Relaxed structures from a DFT study of CHCHCHC adsorbed on Al/Ni-terminated NiAl(110)

They can include metastable forms and reference structures, such as a clean host or a free molecule. Learned potentials proposed many of the starting structures, and made any amorphous part.

A slab (Al32C4H3Ni32), relaxed in rev-vdW-DF2 with the first 32 atoms held:
71
Lattice="9.9787 0 0 -3.3262 9.408 0 0 0 22.5" pbc="T T F"
Ni 0 0 6
Al 2.495 0 6
Ni 4.989 0 6
Al 7.484 0 6
Al -0.832 2.352 6
Ni 1.663 2.352 6
Al 4.158 2.352 6
Ni 6.652 2.352 6
Ni -1.663 4.704 6
Al 0.832 4.704 6
Ni 3.326 4.704 6
Al 5.821 4.704 6
Al -2.495 7.056 6
Ni 0 7.056 6
Al 2.495 7.056 6
Ni 4.989 7.056 6
Al 0.832 1.176 8.037
Ni 3.326 1.176 8.037
Al 5.821 1.176 8.037
Ni 8.316 1.176 8.037
Ni 0 3.528 8.037
Al 2.495 3.528 8.037
Ni 4.989 3.528 8.037
Al 7.484 3.528 8.037
Al -0.832 5.88 8.037
Ni 1.663 5.88 8.037
Al 4.158 5.88 8.037
Ni 6.653 5.88 8.037
Ni -1.663 8.232 8.037
Al 0.832 8.232 8.037
Ni 3.326 8.232 8.037
Al 5.821 8.232 8.037
Ni 4.952 0.029 10.038
Al 9.113 2.325 10.023
Ni 6.608 2.353 10.005
Ni 3.32 4.702 10.047
Al 5.832 4.723 10.035
Al -2.489 7.049 10.033
Ni -0.005 7.063 10.043
Ni 4.997 7.058 10.024
Al 4.138 9.402 10.037
Ni 6.655 9.382 10.026
Al 2.481 0.036 10.079
Ni 1.62 2.41 10.088
Al 4.115 2.361 10.063
Ni -1.634 4.716 10.071
Al 0.829 4.724 10.111
Al 2.486 7.063 10.081
Ni 4.997 3.584 11.934
Ni 8.271 1.127 11.969
Ni -0.22 3.341 12.036
Ni 6.703 5.892 11.978
Ni -1.68 8.189 11.96
Ni 3.338 8.277 11.991
Al 5.811 1.195 12.136
Ni 3.259 1.264 12.086
Al 7.39 3.507 12.135
Al 0.819 8.319 12.139
Al 0.796 1.118 12.173
Al 2.517 3.657 12.174
Al -0.78 5.904 12.175
Al 4.244 5.935 12.182
Ni 1.833 6.103 12.234
Al 5.826 8.231 12.196
C 0.772 4.71 12.993
C 2.325 2.175 13.697
C 0.406 3.778 14.02
H 3.004 1.559 14.306
C 1.269 2.698 14.445
H -0.435 4.001 14.688
H 1.095 2.312 15.46

A slab (Al32C4H3Ni32), relaxed in rev-vdW-DF2 with the first 32 atoms held:
71
Lattice="9.9787 0 0 -3.3262 9.408 0 0 0 22.5" pbc="T T F"
Ni 0 0 6
Al 2.495 0 6
Ni 4.989 0 6
Al 7.484 0 6
Al -0.832 2.352 6
Ni 1.663 2.352 6
Al 4.158 2.352 6
Ni 6.652 2.352 6
Ni -1.663 4.704 6
Al 0.832 4.704 6
Ni 3.326 4.704 6
Al 5.821 4.704 6
Al -2.495 7.056 6
Ni 0 7.056 6
Al 2.495 7.056 6
Ni 4.989 7.056 6
Al 0.832 1.176 8.037
Ni 3.326 1.176 8.037
Al 5.821 1.176 8.037
Ni 8.316 1.176 8.037
Ni 0 3.528 8.037
Al 2.495 3.528 8.037
Ni 4.989 3.528 8.037
Al 7.484 3.528 8.037
Al -0.832 5.88 8.037
Ni 1.663 5.88 8.037
Al 4.158 5.88 8.037
Ni 6.653 5.88 8.037
Ni -1.663 8.232 8.037
Al 0.832 8.232 8.037
Ni 3.326 8.232 8.037
Al 5.821 8.232 8.037
Al 7.497 0.004 10.021
Al 9.142 2.323 10.023
Al 4.151 2.361 10.037
Ni 6.64 2.354 10.011
Al -2.475 7.037 10.024
Ni 5.02 7.04 10.021
Al 2.514 7.08 10.026
Ni -3.302 9.38 10.024
Al 2.503 0 10.058
Ni 1.67 2.378 10.07
Ni -1.637 4.694 10.055
Al 0.834 4.707 10.119
Ni 3.286 4.723 10.106
Al 5.821 4.691 10.054
Ni 0.03 7.037 10.117
Ni 1.65 9.393 10.07
Ni 3.436 8.278 11.937
Ni 8.311 1.132 11.965
Ni 3.328 1.232 11.983
Ni 4.953 3.502 11.981
Ni 6.713 5.863 11.968
Ni -1.658 8.174 11.95
Al 5.827 1.183 12.146
Ni -0.137 3.296 12.067
Ni 1.958 6.121 12.135
Al 0.851 1.089 12.173
Al 7.426 3.484 12.161
Al 2.436 3.575 12.222
Al -0.827 5.826 12.18
Al 4.305 5.875 12.174
Al 5.868 8.216 12.174
Al 0.781 8.304 12.255
C 0.829 4.713 12.988
C 1.725 7.196 13.798
C 0.398 5.221 14.263
H 2.382 7.939 14.274
C 0.96 6.431 14.7
H -0.268 4.639 14.912
H 0.823 6.758 15.738

A slab (Al32C4H3Ni32), relaxed in rev-vdW-DF2 with the first 32 atoms held:
71
Lattice="9.9787 0 0 -3.3262 9.408 0 0 0 22.5" pbc="T T F"
Ni 0 0 6
Al 2.495 0 6
Ni 4.989 0 6
Al 7.484 0 6
Al -0.832 2.352 6
Ni 1.663 2.352 6
Al 4.158 2.352 6
Ni 6.652 2.352 6
Ni -1.663 4.704 6
Al 0.832 4.704 6
Ni 3.326 4.704 6
Al 5.821 4.704 6
Al -2.495 7.056 6
Ni 0 7.056 6
Al 2.495 7.056 6
Ni 4.989 7.056 6
Al 0.832 1.176 8.037
Ni 3.326 1.176 8.037
Al 5.821 1.176 8.037
Ni 8.316 1.176 8.037
Ni 0 3.528 8.037
Al 2.495 3.528 8.037
Ni 4.989 3.528 8.037
Al 7.484 3.528 8.037
Al -0.832 5.88 8.037
Ni 1.663 5.88 8.037
Al 4.158 5.88 8.037
Ni 6.653 5.88 8.037
Ni -1.663 8.232 8.037
Al 0.832 8.232 8.037
Ni 3.326 8.232 8.037
Al 5.821 8.232 8.037
Al 2.512 0.017 10.026
Al 4.176 2.323 10.031
Al 0.849 4.722 10.007
Ni 3.326 4.69 10.043
Ni 0.01 7.068 10.025
Ni -3.308 9.391 10.041
Ni 1.686 9.39 10.028
Al 4.174 9.38 10.048
Al -0.816 2.332 10.067
Ni 1.666 2.379 10.053
Ni 6.682 2.357 10.09
Ni -1.643 4.677 10.059
Al 5.849 4.69 10.081
Al 2.503 7.029 10.089
Ni 5.009 7.016 10.066
Al 7.468 7.04 10.082
Ni 4.986 3.436 11.945
Ni -1.605 8.32 11.943
Ni 3.371 1.136 11.98
Ni 8.337 1.098 11.978
Ni 0.126 3.569 11.98
Al -0.905 6.02 12.039
Ni 3.373 8.217 11.988
Ni 1.66 5.705 12.107
Ni 6.634 5.786 12.118
Al 4.141 5.85 12.142
Al 0.887 8.209 12.149
Al 5.857 1.126 12.18
Al 0.851 1.183 12.164
Al 2.603 3.438 12.175
Al 5.869 8.186 12.172
Al 7.608 3.439 12.254
C 0.321 4.919 13.27
C 7.212 4.667 13.845
H 6.26 4.512 14.368
C -0.38 5.357 14.388
C -1.757 5.095 14.707
H 0.145 6.013 15.098
H 7.941 5.345 15.739
